Relaxed structures from a DFT study of Hf(NEt2)4 adsorbed on α-cristobalite SiO2(101) with 4.9 single silanols per nm²

They can include metastable forms and reference structures, such as a clean host or a free molecule. Learned potentials proposed many of the starting structures, and made any amorphous part.

A slab (C16H56HfN4O64Si32), relaxed in r2SCAN+rVV10 with the first 40 atoms held:
173
Lattice="12.8567 0 0 -2.0524 12.6918 0 0 0 32" pbc="T T F"
H 7.08 2.814 5
H 3.353 5.987 5
H -0.375 9.16 5
H 8.755 12.333 5
H 1.73 0.184 5.474
H 10.859 3.357 5.474
H 7.132 6.53 5.474
H 3.405 9.703 5.474
O 5.86 1.102 6.332
O 2.133 4.275 6.332
O 11.262 7.448 6.332
O 7.535 10.621 6.332
Si 6.589 2.542 6.355
Si 2.862 5.715 6.355
Si -0.866 8.888 6.355
Si 8.264 12.061 6.355
Si 2.254 0.294 6.843
O 9.267 0.518 6.773
Si 11.383 3.467 6.843
O 5.539 3.691 6.773
Si 7.656 6.64 6.843
O 1.812 6.864 6.773
Si 3.929 9.813 6.843
O 10.941 10.037 6.773
O 0 2.816 6.898
O 9.129 5.989 6.898
O 5.402 9.162 6.898
O 1.675 12.335 6.898
Si 5.232 0.017 7.345
O 2.383 1.84 7.29
Si 1.505 3.19 7.345
O 11.512 5.013 7.29
Si 10.634 6.363 7.345
O 7.785 8.186 7.29
Si 6.907 9.536 7.345
O 4.058 11.358 7.29
O 7.806 2.577 7.414
O 4.078 5.75 7.414
O 0.351 8.923 7.414
O 9.48 12.096 7.414
Si 1.646 8.064 7.847
Si 9.102 1.715 7.861
O 10.406 2.672 7.864
Si 5.376 4.896 7.857
O 6.685 5.842 7.865
O 2.953 9.014 7.866
Si 10.784 11.239 7.852
O -0.776 12.2 7.862
O 5.261 0.685 8.804
O 1.54 3.834 8.823
O 10.624 6.979 8.84
O 6.953 10.168 8.822
O 1.394 7.483 9.332
O 8.909 1.139 9.361
O 5.159 4.386 9.378
O 10.644 10.667 9.36
Si 4.615 0.412 10.248
O 0.026 2.185 10.191
Si 0.844 3.583 10.248
O 5.491 8.506 10.239
O 1.784 11.679 10.211
O 9.211 5.334 10.335
Si 9.984 6.76 10.304
Si 6.268 9.935 10.26
O 5.237 11.134 10.547
O 3.569 1.606 10.575
O -0.158 4.798 10.59
O 8.979 7.975 10.652
Si 1.917 7.679 10.849
Si 9.337 1.311 10.916
Si 5.613 4.575 10.922
Si -1.751 10.907 10.895
O 3.389 7.045 10.997
O 7.079 3.946 11.141
O 10.84 0.761 11.164
O 2.064 9.24 11.23
O -0.276 10.336 11.213
O -1.67 12.483 11.25
Si 12.385 1.154 11.343
O 9.415 2.878 11.319
O 5.778 0.451 11.355
O 1.984 3.551 11.4
Si 8.627 4.282 11.427
O 5.723 6.119 11.399
O 11.169 6.783 11.407
Si 4.892 7.509 11.371
O 7.429 9.947 11.39
Si 1.297 10.653 11.376
Si 3.327 2.711 11.729
O 4.567 3.744 11.847
Si -0.375 5.909 11.751
O 0.898 6.903 11.84
Si 8.775 9.133 11.776
O 10.041 10.136 11.832
Si 4.973 12.166 11.794
O 8.333 0.473 11.862
O -0.208 1.866 12.798
O 5.019 8.229 12.824
O 1.666 11.323 12.819
O 8.765 4.901 12.926
H 4.853 9.188 12.877
H 2.637 11.318 12.996
H 0.716 1.854 13.085
O 3.028 1.943 13.144
H 6.426 2.403 13.118
O 4.578 11.375 13.104
H 3.285 1.011 13.169
H -0.446 4.218 13.203
O -0.677 5.154 13.165
H 9.651 5.15 13.215
O 8.639 8.503 13.267
H 7.892 7.913 13.401
H 7.723 11.812 13.844
H 9.323 12.548 13.927
H 7.95 2.272 13.987
C 6.871 2.13 14.073
H 6.666 1.054 14.177
H 10.367 2.154 14.158
H 9.084 10.908 14.536
C 8.627 11.896 14.455
H 4.729 11.647 14.628
H 4.657 0.207 14.747
H 6.554 3.999 15.068
H 5.185 2.891 15.166
C 6.282 2.942 15.21
H 4.936 9.496 15.228
C 10.436 2.152 15.255
H 6.449 10.365 15.302
H 10.668 4.287 15.403
H 11.497 1.977 15.482
H 8.99 3.748 15.525
H 2.945 10.504 15.461
N 4.758 11.537 15.7
N 9.658 1.056 15.815
C 10.016 3.505 15.801
C 5.491 10.239 15.81
C 8.309 12.466 15.83
C 2.489 12.578 15.783
H 1.433 12.356 15.943
C 3.324 11.343 16.056
H 4.816 0.727 16.426
H 7.695 11.738 16.395
H 9.234 12.562 16.421
Hf 7.824 0.739 16.521
N 6.789 2.473 16.497
H 10.088 3.518 16.891
H 3.251 11.055 17.108
H 4.401 3.726 17.203
H 6.296 8.837 17.213
C 5.691 9.745 17.229
H 6.827 4.406 17.29
C 6.517 3.394 17.59
H 4.745 9.5 17.714
H 6.206 10.487 17.842
C 5.054 3.427 18.024
H 4.732 2.442 18.371
H 7.146 3.117 18.44
H 6.077 0.109 18.484
N 8.135 0.411 18.48
H 10.145 0.846 18.627
H 4.91 4.139 18.841
C 6.919 0.028 19.193
H 7.92 11.116 19.207
C 9.344 0.501 19.285
H 4.895 11.659 19.484
C 7.709 11.886 19.951
H 9.227 1.276 20.055
H 6.552 1.93 20.178
C 6.588 0.868 20.421
H 8.612 12.039 20.544
H 6.935 11.506 20.622
H 5.616 0.575 20.822
H 7.327 0.725 21.211

A slab (C16H56HfN4O64Si32), relaxed in r2SCAN+rVV10 with the first 40 atoms held:
173
Lattice="12.8567 0 0 -2.0524 12.6918 0 0 0 32" pbc="T T F"
H 7.08 2.814 5
H 3.353 5.987 5
H -0.375 9.16 5
H 8.755 12.333 5
H 1.73 0.184 5.474
H 10.859 3.357 5.474
H 7.132 6.53 5.474
H 3.405 9.703 5.474
O 5.86 1.102 6.332
O 2.133 4.275 6.332
O 11.262 7.448 6.332
O 7.535 10.621 6.332
Si 6.589 2.542 6.355
Si 2.862 5.715 6.355
Si -0.866 8.888 6.355
Si 8.264 12.061 6.355
Si 2.254 0.294 6.843
O 9.267 0.518 6.773
Si 11.383 3.467 6.843
O 5.539 3.691 6.773
Si 7.656 6.64 6.843
O 1.812 6.864 6.773
Si 3.929 9.813 6.843
O 10.941 10.037 6.773
O 0 2.816 6.898
O 9.129 5.989 6.898
O 5.402 9.162 6.898
O 1.675 12.335 6.898
Si 5.232 0.017 7.345
O 2.383 1.84 7.29
Si 1.505 3.19 7.345
O 11.512 5.013 7.29
Si 10.634 6.363 7.345
O 7.785 8.186 7.29
Si 6.907 9.536 7.345
O 4.058 11.358 7.29
O 7.806 2.577 7.414
O 4.078 5.75 7.414
O 0.351 8.923 7.414
O 9.48 12.096 7.414
Si 9.108 1.721 7.849
Si 10.778 11.238 7.847
O 10.408 2.679 7.863
Si 5.376 4.888 7.852
O 6.678 5.846 7.864
Si 1.651 8.065 7.857
O 2.954 9.019 7.863
O -0.775 12.191 7.865
O 5.238 0.648 8.832
O 1.531 3.858 8.808
O 10.666 7.007 8.823
O 6.91 10.162 8.834
O 5.19 4.271 9.336
O 10.557 10.659 9.338
O 8.943 1.151 9.35
O 1.463 7.507 9.364
O 0.105 2.163 10.205
Si 0.862 3.594 10.242
O 9.171 5.374 10.229
Si 4.598 0.398 10.292
Si 9.986 6.773 10.26
O 5.455 8.553 10.316
Si 6.258 9.96 10.296
O 1.784 11.662 10.276
O 3.569 1.599 10.643
O -0.181 4.777 10.586
O 8.988 7.994 10.595
O 5.284 11.197 10.634
Si 9.426 1.39 10.878
Si 5.667 4.503 10.866
Si 1.929 7.695 10.907
Si 11.067 10.869 10.857
O 10.894 0.777 11.145
O 7.142 3.902 11.135
O 3.398 7.079 11.15
O -0.33 10.225 11.059
O 9.553 2.964 11.227
O 5.78 6.077 11.177
O -1.65 12.435 11.229
O 2.015 9.246 11.342
O 5.769 0.445 11.405
Si 12.448 1.132 11.352
O 2.029 3.628 11.357
Si 8.682 4.315 11.359
O 11.139 6.766 11.398
Si 4.95 7.446 11.392
O 7.439 9.964 11.404
Si 1.199 10.644 11.398
Si -0.399 5.894 11.74
O 8.371 0.644 11.836
Si 3.333 2.754 11.752
O 4.625 3.727 11.839
O 0.879 6.878 11.836
Si 8.758 9.106 11.752
O 10.023 10.114 11.841
Si 5.062 12.318 11.79
O -0.145 1.825 12.809
O 8.901 4.994 12.83
O 1.393 11.406 12.805
O 5.167 7.979 12.906
H 0.789 1.851 13.076
O 2.878 2.128 13.181
H 9.811 4.963 13.157
O -0.74 5.154 13.155
H 6.062 8.22 13.172
O 8.465 8.372 13.176
O 4.941 11.643 13.248
H -0.412 4.254 13.262
H 8.733 7.45 13.258
H 0.185 8.816 13.6
H 5.556 1.396 13.711
H 3.407 1.502 13.699
H 0.937 11.151 13.658
H -1.348 11.457 13.715
H 4.09 11.578 13.699
H 11.337 9.209 13.86
C -0.614 8.842 14.344
H 4.085 9.527 14.291
H 2.346 9.58 14.388
H 1.36 0.18 14.493
H 6.705 2.495 14.466
C 5.974 1.71 14.671
H -0.797 7.813 14.662
C -1.046 11.856 14.691
C 3.252 9.547 15
H 6.505 0.856 15.089
H 4.408 3.093 15.125
H 3.151 7.401 15.096
N 0.091 11.096 15.224
H 9.86 12.613 15.184
H 2.05 2.218 15.501
C -0.226 9.698 15.544
C 4.891 2.226 15.598
C 10.586 11.909 15.595
H 10.095 10.937 15.669
H 5.378 11.139 15.681
C 3.265 8.238 15.787
N 3.314 10.771 15.812
N 3.875 1.219 15.905
H 0.661 9.251 16.007
H 4.204 8.09 16.323
H -1.021 9.647 16.3
Hf 1.677 11.901 16.292
C 2.604 1.808 16.358
H 5.349 2.604 16.523
H 2.453 8.197 16.517
C 4.62 10.934 16.451
H 10.855 12.232 16.604
H 1.967 0.995 16.756
H 4.926 9.999 16.939
H 3.19 3.791 17.012
H 6.315 0.294 17.109
C 2.712 2.899 17.418
C 4.638 12.035 17.502
H 1.712 3.185 17.752
H 5.659 12.215 17.842
H 0.664 9.645 18.086
H 3.28 2.574 18.288
N 1.339 11.613 18.291
H 4.032 11.766 18.367
H 3.09 9.472 18.602
H 4.105 0.795 18.855
C 1.102 10.287 18.855
H 1.614 0.844 19.186
C 1.529 12.637 19.308
C 2.357 9.607 19.399
H 0.342 10.342 19.648
H 2.115 8.625 19.812
C 2.284 0.434 19.945
H 2.202 12.274 20.099
H 2.823 10.192 20.195
H -0.293 12.314 20.451
H 2.482 1.214 20.685

A slab (C16H56HfN4O64Si32), relaxed in r2SCAN+rVV10 with the first 40 atoms held:
173
Lattice="12.8567 0 0 -2.0524 12.6918 0 0 0 32" pbc="T T F"
H 7.08 2.814 5
H 3.353 5.987 5
H -0.375 9.16 5
H 8.755 12.333 5
H 1.73 0.184 5.474
H 10.859 3.357 5.474
H 7.132 6.53 5.474
H 3.405 9.703 5.474
O 5.86 1.102 6.332
O 2.133 4.275 6.332
O 11.262 7.448 6.332
O 7.535 10.621 6.332
Si 6.589 2.542 6.355
Si 2.862 5.715 6.355
Si -0.866 8.888 6.355
Si 8.264 12.061 6.355
Si 2.254 0.294 6.843
O 9.267 0.518 6.773
Si 11.383 3.467 6.843
O 5.539 3.691 6.773
Si 7.656 6.64 6.843
O 1.812 6.864 6.773
Si 3.929 9.813 6.843
O 10.941 10.037 6.773
O 0 2.816 6.898
O 9.129 5.989 6.898
O 5.402 9.162 6.898
O 1.675 12.335 6.898
Si 5.232 0.017 7.345
O 2.383 1.84 7.29
Si 1.505 3.19 7.345
O 11.512 5.013 7.29
Si 10.634 6.363 7.345
O 7.785 8.186 7.29
Si 6.907 9.536 7.345
O 4.058 11.358 7.29
O 7.806 2.577 7.414
O 4.078 5.75 7.414
O 0.351 8.923 7.414
O 9.48 12.096 7.414
Si 10.776 11.238 7.849
Si 9.108 1.72 7.851
O 10.408 2.678 7.863
Si 5.377 4.891 7.857
O 6.68 5.846 7.864
Si 1.65 8.067 7.853
O 2.955 9.018 7.864
O -0.774 12.188 7.865
O 5.251 0.616 8.846
O 1.53 3.849 8.813
O 10.663 7.003 8.824
O 6.936 10.166 8.827
O 10.532 10.672 9.34
O 8.938 1.154 9.353
O 5.186 4.327 9.363
O 1.45 7.507 9.356
O 0.13 2.118 10.197
Si 0.866 3.561 10.247
O 9.183 5.34 10.216
O 5.473 8.504 10.244
Si 4.611 0.37 10.308
Si 9.983 6.748 10.257
Si 6.263 9.921 10.267
O 1.747 11.662 10.305
O 3.606 1.596 10.634
O -0.192 4.73 10.598
O 8.97 7.954 10.599
O 5.255 11.137 10.591
Si 9.416 1.375 10.885
Si 5.653 4.525 10.903
Si 1.911 7.691 10.898
Si 11.046 10.843 10.864
O -0.352 10.186 11.018
O 10.891 0.774 11.14
O 7.13 3.924 11.147
O 3.39 7.092 11.129
O 9.523 2.943 11.263
O 5.759 6.09 11.295
O -1.669 12.4 11.282
O 5.777 0.381 11.431
Si 12.449 1.113 11.359
O 2.035 3.608 11.361
Si 8.676 4.311 11.367
O 11.138 6.739 11.393
Si 4.933 7.474 11.379
O 2 9.237 11.35
O 7.418 9.928 11.398
Si 1.16 10.626 11.412
Si -0.404 5.863 11.738
O 8.362 0.602 11.827
Si 3.338 2.732 11.752
O 0.874 6.848 11.817
Si 8.739 9.068 11.754
O 10.004 10.071 11.835
Si 5.079 12.246 11.767
O 4.613 3.726 11.856
O -0.152 1.843 12.798
O 8.906 5.018 12.822
O 5.119 8.176 12.842
O 1.275 11.352 12.841
H 0.768 1.82 13.108
O 2.899 2.051 13.164
H 9.81 4.968 13.163
O -0.74 5.146 13.163
H 6.025 8.214 13.177
O 8.417 8.33 13.171
H 4.785 10.577 13.212
O 4.999 11.516 13.21
H -0.414 4.246 13.284
H 8.698 7.412 13.258
H 3.34 1.25 13.474
H 1.046 8.421 13.727
H 1.235 10.833 13.719
H -1.088 9.759 13.823
H 9.811 12.063 13.907
H 3.113 9.585 14.095
H 11.502 8.056 14.189
H 5.147 0.074 14.318
C -0.868 8.968 14.541
H -0.743 12.066 14.617
H 5.043 1.778 14.738
C 0.623 8.746 14.687
C 10.002 11.879 14.965
H 7.318 0.956 15.112
C 2.786 9.759 15.131
N 1.323 9.946 15.138
H 9.934 10.806 15.143
C 5.165 0.771 15.162
H 0.553 0.828 15.257
H 0.793 7.911 15.38
H 3.258 10.708 15.429
C -1.482 12.422 15.361
H -1.317 9.245 15.498
H 9.209 12.372 15.527
H 3.619 3.212 15.637
H 2.989 7.661 15.682
C 6.537 0.692 15.827
H 2.071 2.43 15.945
N 4.048 0.457 16.047
C 3.328 8.643 16.015
H 4.419 8.641 15.971
H 4.689 12.37 16.18
C 3.014 2.729 16.405
Hf 0.929 11.483 16.508
H 6.612 1.373 16.677
N -1.027 12.047 16.701
C 3.72 1.518 17.003
H 3.027 8.79 17.054
H 2.804 3.467 17.183
H 4.626 1.841 17.536
H 0.662 8.476 17.456
H 0.156 1.016 17.637
H 9.946 12.275 17.601
C -1.873 12.607 17.737
H 3.07 1.094 17.785
H -0.65 9.569 17.928
C 0.182 8.964 18.305
N 1.684 10.935 18.323
H 3.272 12.278 18.263
H -0.247 8.187 18.941
C 2.834 11.564 18.964
C 1.173 9.809 19.09
C -1.434 12.238 19.141
H 3.605 10.799 19.151
H -1.511 11.161 19.306
H -0.398 12.527 19.328
H 2.015 9.172 19.41
H 12.84 0.043 19.876
H 0.688 10.155 20.014
H 3.85 0.389 20.117
C 2.525 12.282 20.275
H 5.487 0.037 20.683
H 2.124 11.603 21.029

A slab (C16H56HfN4O64Si32), relaxed in r2SCAN+rVV10 with the first 40 atoms held:
173
Lattice="12.8567 0 0 -2.0524 12.6918 0 0 0 32" pbc="T T F"
H 7.08 2.814 5
H 3.353 5.987 5
H -0.375 9.16 5
H 8.755 12.333 5
H 1.73 0.184 5.474
H 10.859 3.357 5.474
H 7.132 6.53 5.474
H 3.405 9.703 5.474
O 5.86 1.102 6.332
O 2.133 4.275 6.332
O 11.262 7.448 6.332
O 7.535 10.621 6.332
Si 6.589 2.542 6.355
Si 2.862 5.715 6.355
Si -0.866 8.888 6.355
Si 8.264 12.061 6.355
Si 2.254 0.294 6.843
O 9.267 0.518 6.773
Si 11.383 3.467 6.843
O 5.539 3.691 6.773
Si 7.656 6.64 6.843
O 1.812 6.864 6.773
Si 3.929 9.813 6.843
O 10.941 10.037 6.773
O 0 2.816 6.898
O 9.129 5.989 6.898
O 5.402 9.162 6.898
O 1.675 12.335 6.898
Si 5.232 0.017 7.345
O 2.383 1.84 7.29
Si 1.505 3.19 7.345
O 11.512 5.013 7.29
Si 10.634 6.363 7.345
O 7.785 8.186 7.29
Si 6.907 9.536 7.345
O 4.058 11.358 7.29
O 7.806 2.577 7.414
O 4.078 5.75 7.414
O 0.351 8.923 7.414
O 9.48 12.096 7.414
Si 1.646 8.065 7.847
Si 9.105 1.718 7.857
O 10.408 2.673 7.864
Si 5.376 4.893 7.857
O 6.682 5.844 7.864
O 2.954 9.014 7.866
Si 10.782 11.239 7.852
O -0.774 12.195 7.863
O 5.262 0.66 8.821
O 1.54 3.83 8.824
O 10.645 6.996 8.828
O 6.953 10.145 8.836
O 1.389 7.499 9.336
O 8.912 1.156 9.363
O 5.172 4.342 9.363
O 10.609 10.677 9.357
O 0.071 2.15 10.208
O 1.804 11.632 10.224
Si 4.606 0.378 10.259
Si 0.863 3.562 10.257
O 9.217 5.327 10.27
Si 9.992 6.751 10.279
O 5.519 8.478 10.282
Si 6.304 9.891 10.29
O 3.557 1.557 10.601
O -0.163 4.758 10.6
O 8.98 7.956 10.632
O 5.279 11.107 10.585
Si 9.379 1.346 10.905
Si 5.636 4.524 10.906
Si 1.926 7.661 10.851
Si 11.087 10.891 10.89
O 3.399 7.031 10.963
O 10.861 0.752 11.139
O 7.115 3.919 11.121
O -0.296 10.282 11.14
O 9.478 2.908 11.31
O 2.051 9.212 11.291
O -1.658 12.455 11.279
O 5.771 0.41 11.378
Si 12.406 1.134 11.366
O 2.017 3.557 11.394
Si 8.655 4.295 11.394
O 5.727 6.068 11.366
O 11.172 6.766 11.387
Si 4.903 7.468 11.398
O 7.458 9.922 11.423
Si 1.26 10.617 11.372
Si 3.335 2.684 11.744
Si -0.381 5.883 11.743
Si 5.028 12.216 11.736
O 8.344 0.531 11.848
O 4.604 3.68 11.832
O 0.904 6.863 11.827
Si 8.797 9.084 11.79
O 10.043 10.114 11.838
O -0.227 1.859 12.815
O 5.001 8.213 12.82
O 1.501 11.318 12.828
O 8.815 4.988 12.863
O 4.647 11.466 13.128
H 0.674 1.807 13.161
O 2.998 1.949 13.161
H -0.479 4.223 13.239
H 9.719 5.065 13.197
O -0.709 5.157 13.166
H 3.685 5.677 13.224
O 8.698 8.39 13.249
H 4.914 10.543 13.246
H 2.416 11.298 13.151
H 3.306 1.04 13.259
H 8.387 7.479 13.276
H 4.757 7.698 13.694
H 2.477 6.788 13.818
H -0.771 9.399 13.936
C 3.233 6.07 14.145
H 1.798 4.469 14.195
H 5.652 5.382 14.2
H 1.51 8.683 14.261
H 0.441 7.323 14.539
C 2.54 4.918 14.859
N 4.269 6.783 14.919
H 6.965 7.372 15.006
C 0.758 8.286 14.965
C -0.435 9.236 14.963
H 6.305 9.533 15.016
H 3.238 4.132 15.146
C 5.406 5.878 15.151
H -0.183 10.205 15.397
H 1.892 10.747 15.44
H 3.055 12.063 15.356
H -1.279 8.821 15.516
H 5.205 11.736 15.483
H 2.016 5.275 15.748
C 6.647 6.571 15.674
H 5.127 5.073 15.845
H 7.463 5.85 15.76
C 6.301 9.973 16.016
N 3.844 10.231 16.006
C 2.743 11.195 15.958
H 7.245 10.504 16.148
C 5.123 10.908 16.197
H -0.852 6.471 16.285
N 1.414 8.091 16.261
Hf 3.428 8.238 16.258
H 6.476 7.005 16.662
H 6.281 9.161 16.748
H 0.406 5.619 17.181
C -0.265 6.48 17.206
H 5.174 11.361 17.2
H 1.482 12.412 17.24
C 2.279 11.67 17.332
C 0.516 7.781 17.365
H -0.193 8.607 17.512
H 3.224 5.938 17.641
H 1.893 10.824 17.908
H 3.096 12.124 17.897
H -0.955 6.348 18.042
N 4.015 7.8 18.13
H 5.641 5.566 18.265
H 1.116 7.734 18.278
C 3.67 6.435 18.518
H 4.838 9.599 18.718
C 4.842 5.591 19.006
H 4.516 4.566 19.195
C 4.613 8.626 19.165
H 2.878 6.431 19.282
H 5.576 8.207 19.49
H 5.254 5.983 19.937
H 2.758 9.26 20.079
C 3.718 8.836 20.382
H 3.526 7.902 20.912
H 4.191 9.524 21.086

A slab (C16H56HfN4O64Si32), relaxed in r2SCAN+rVV10 with the first 40 atoms held:
173
Lattice="12.8567 0 0 -2.0524 12.6918 0 0 0 32" pbc="T T F"
H 7.08 2.814 5
H 3.353 5.987 5
H -0.375 9.16 5
H 8.755 12.333 5
H 1.73 0.184 5.474
H 10.859 3.357 5.474
H 7.132 6.53 5.474
H 3.405 9.703 5.474
O 5.86 1.102 6.332
O 2.133 4.275 6.332
O 11.262 7.448 6.332
O 7.535 10.621 6.332
Si 6.589 2.542 6.355
Si 2.862 5.715 6.355
Si -0.866 8.888 6.355
Si 8.264 12.061 6.355
Si 2.254 0.294 6.843
O 9.267 0.518 6.773
Si 11.383 3.467 6.843
O 5.539 3.691 6.773
Si 7.656 6.64 6.843
O 1.812 6.864 6.773
Si 3.929 9.813 6.843
O 10.941 10.037 6.773
O 0 2.816 6.898
O 9.129 5.989 6.898
O 5.402 9.162 6.898
O 1.675 12.335 6.898
Si 5.232 0.017 7.345
O 2.383 1.84 7.29
Si 1.505 3.19 7.345
O 11.512 5.013 7.29
Si 10.634 6.363 7.345
O 7.785 8.186 7.29
Si 6.907 9.536 7.345
O 4.058 11.358 7.29
O 7.806 2.577 7.414
O 4.078 5.75 7.414
O 0.351 8.923 7.414
O 9.48 12.096 7.414
Si 9.109 1.72 7.85
Si 5.378 4.889 7.844
Si 10.773 11.238 7.846
O 10.408 2.679 7.861
O 6.678 5.848 7.864
Si 1.652 8.066 7.858
O 2.953 9.022 7.864
O -0.774 12.185 7.868
O 5.266 0.627 8.838
O 1.535 3.823 8.829
O 10.698 7.008 8.818
O 6.878 10.186 8.83
O 8.949 1.151 9.348
O 5.181 4.264 9.318
O 10.505 10.658 9.329
O 1.487 7.515 9.374
O 0.135 2.11 10.244
O 9.216 5.324 10.178
Si 10.009 6.733 10.241
Si 4.636 0.385 10.302
Si 0.885 3.545 10.273
O 5.447 8.546 10.268
Si 6.245 9.962 10.303
O 1.767 11.672 10.284
O 3.612 1.602 10.616
O -0.154 4.734 10.62
O 8.981 7.932 10.558
Si 5.681 4.501 10.836
Si 11.039 10.815 10.844
O 5.27 11.151 10.759
Si 9.426 1.372 10.879
Si 1.934 7.698 10.923
O -0.348 10.161 10.947
O 10.896 0.749 11.136
O 7.159 3.901 11.076
O 5.798 6.078 11.139
O 9.57 2.946 11.243
O 3.411 7.111 11.202
Si 8.699 4.296 11.325
Si 1.147 10.626 11.343
O -1.667 12.364 11.272
O 5.771 0.401 11.437
Si 12.45 1.077 11.379
O 2.042 3.575 11.403
O 11.15 6.732 11.389
Si 4.979 7.448 11.363
O 2 9.253 11.369
O 7.457 9.919 11.379
Si 3.381 2.732 11.75
Si 8.754 9.034 11.718
O 8.371 0.645 11.83
O 4.633 3.755 11.815
Si -0.385 5.87 11.752
O 0.883 6.871 11.839
O 10.039 10.012 11.836
Si 5.067 12.295 11.922
O -0.153 1.748 12.846
O 8.896 5.027 12.778
O 1.185 11.409 12.774
O 5.317 7.991 12.861
H 6.264 7.996 13.073
O 8.411 8.258 13.116
H 0.764 1.726 13.154
H 6.167 1.937 13.191
O 3.058 2.035 13.187
H 9.78 4.935 13.16
O -0.733 5.163 13.179
H 8.726 7.347 13.192
H -0.369 4.284 13.333
H 3.563 1.245 13.411
O 4.924 11.752 13.394
H 8.139 11.957 13.392
H 0.894 10.941 13.56
H 6.688 3.511 13.784
H 3.076 10.27 13.791
C 6.655 2.447 14.019
H 9.769 1.806 14.085
H 7.685 2.089 14.071
H 3.101 8.557 14.207
H 5.118 9.67 14.242
H 7.218 10.794 14.305
C 7.894 11.66 14.424
C 3.192 9.57 14.616
H 9.61 10.354 14.579
N 9.229 0.042 15.105
H 11.007 1.152 15.127
C 9.925 1.315 15.062
N 4.583 9.75 15.108
C 9.149 11.168 15.142
H 4.858 2.514 15.183
H 7.022 8.464 15.15
H 9.886 11.966 15.24
C 5.914 2.229 15.32
H 1.143 9.54 15.258
H 4.649 7.681 15.454
Hf 5.298 12.063 15.461
C 2.124 9.802 15.666
N 5.986 0.865 15.825
C 5.005 8.597 15.94
H 9.943 3.237 16.049
H 2.091 10.844 15.99
H 6.309 2.932 16.07
C 6.509 8.539 16.111
H 8.907 10.803 16.141
C 9.505 2.246 16.187
H 8.42 2.359 16.229
H 4.016 0.883 16.544
H 2.263 9.173 16.547
H 6.872 9.427 16.628
H 6.783 7.661 16.699
C 5.035 0.678 16.915
H 4.514 8.666 16.91
H 9.834 1.858 17.152
H 2.983 12.32 17.218
N 5.667 11.486 17.459
H 7.611 12.199 17.46
H 3.86 10.486 17.713
H 5.156 2.589 17.963
C 5.289 1.524 18.159
C 6.898 11.802 18.181
C 4.674 10.874 18.335
H 6.306 1.363 18.517
H 7.354 10.887 18.594
H 5.723 8.985 18.697
H 8.439 1.079 18.929
H 4.594 1.244 18.954
H 4.199 11.629 18.985
C 5.162 9.743 19.245
C 8.792 0.121 19.316
H 4.304 9.258 19.717
H 9.753 0.288 19.809
H 5.805 10.114 20.044
H 6.033 12.478 20.077

The free adsorbate (C16H40HfN4), relaxed in r2SCAN+rVV10:
61
C16H40HfN4
Hf 0.096 0.092 -0.146
C -0.828 1.663 3.623
C 0.265 0.96 2.821
N -0.222 -0.031 1.874
C -0.983 -1.12 2.47
C -0.18 -1.994 3.43
H -1.584 2.086 2.958
H -1.329 0.979 4.31
H -0.402 2.473 4.219
H 0.831 1.709 2.257
H 0.988 0.518 3.524
H -1.877 -0.742 2.988
H -1.365 -1.75 1.66
H 0.703 -2.399 2.93
H 0.155 -1.433 4.304
H -0.787 -2.828 3.788
C -1.69 -2.962 -2.329
C -1.593 -2.221 -0.999
N -1.477 -0.773 -1.113
C -2.561 -0.117 -1.824
C -3.922 -0.252 -1.145
H -1.652 -4.041 -2.166
H -0.867 -2.686 -2.99
H -2.626 -2.74 -2.843
H -2.451 -2.508 -0.37
H -0.704 -2.586 -0.463
H -2.635 -0.488 -2.856
H -2.309 0.944 -1.91
H -3.873 0.115 -0.118
H -4.257 -1.291 -1.115
H -4.679 0.322 -1.684
C -0.758 3.937 0.705
C -1.014 2.741 -0.209
N 0.186 2.056 -0.68
C 1.057 2.912 -1.461
C 2.105 2.133 -2.232
H -0.13 3.656 1.551
H -0.261 4.745 0.166
H -1.701 4.329 1.093
H -1.62 3.076 -1.067
H -1.642 2.015 0.335
H 1.56 3.653 -0.822
H 0.446 3.495 -2.171
H 1.636 1.433 -2.926
H 2.737 2.813 -2.807
H 2.741 1.556 -1.559
C 3.173 -0.218 1.255
C 3.085 -1.042 -0.016
N 1.814 -0.88 -0.699
C 1.844 -1.427 -2.051
C 2.025 -2.941 -2.126
H 3.007 0.843 1.044
H 4.158 -0.32 1.713
H 2.423 -0.539 1.979
H 3.897 -0.742 -0.701
H 3.278 -2.096 0.232
H 2.651 -0.944 -2.627
H 0.907 -1.158 -2.556
H 1.96 -3.283 -3.161
H 1.253 -3.453 -1.547
H 2.997 -3.248 -1.738
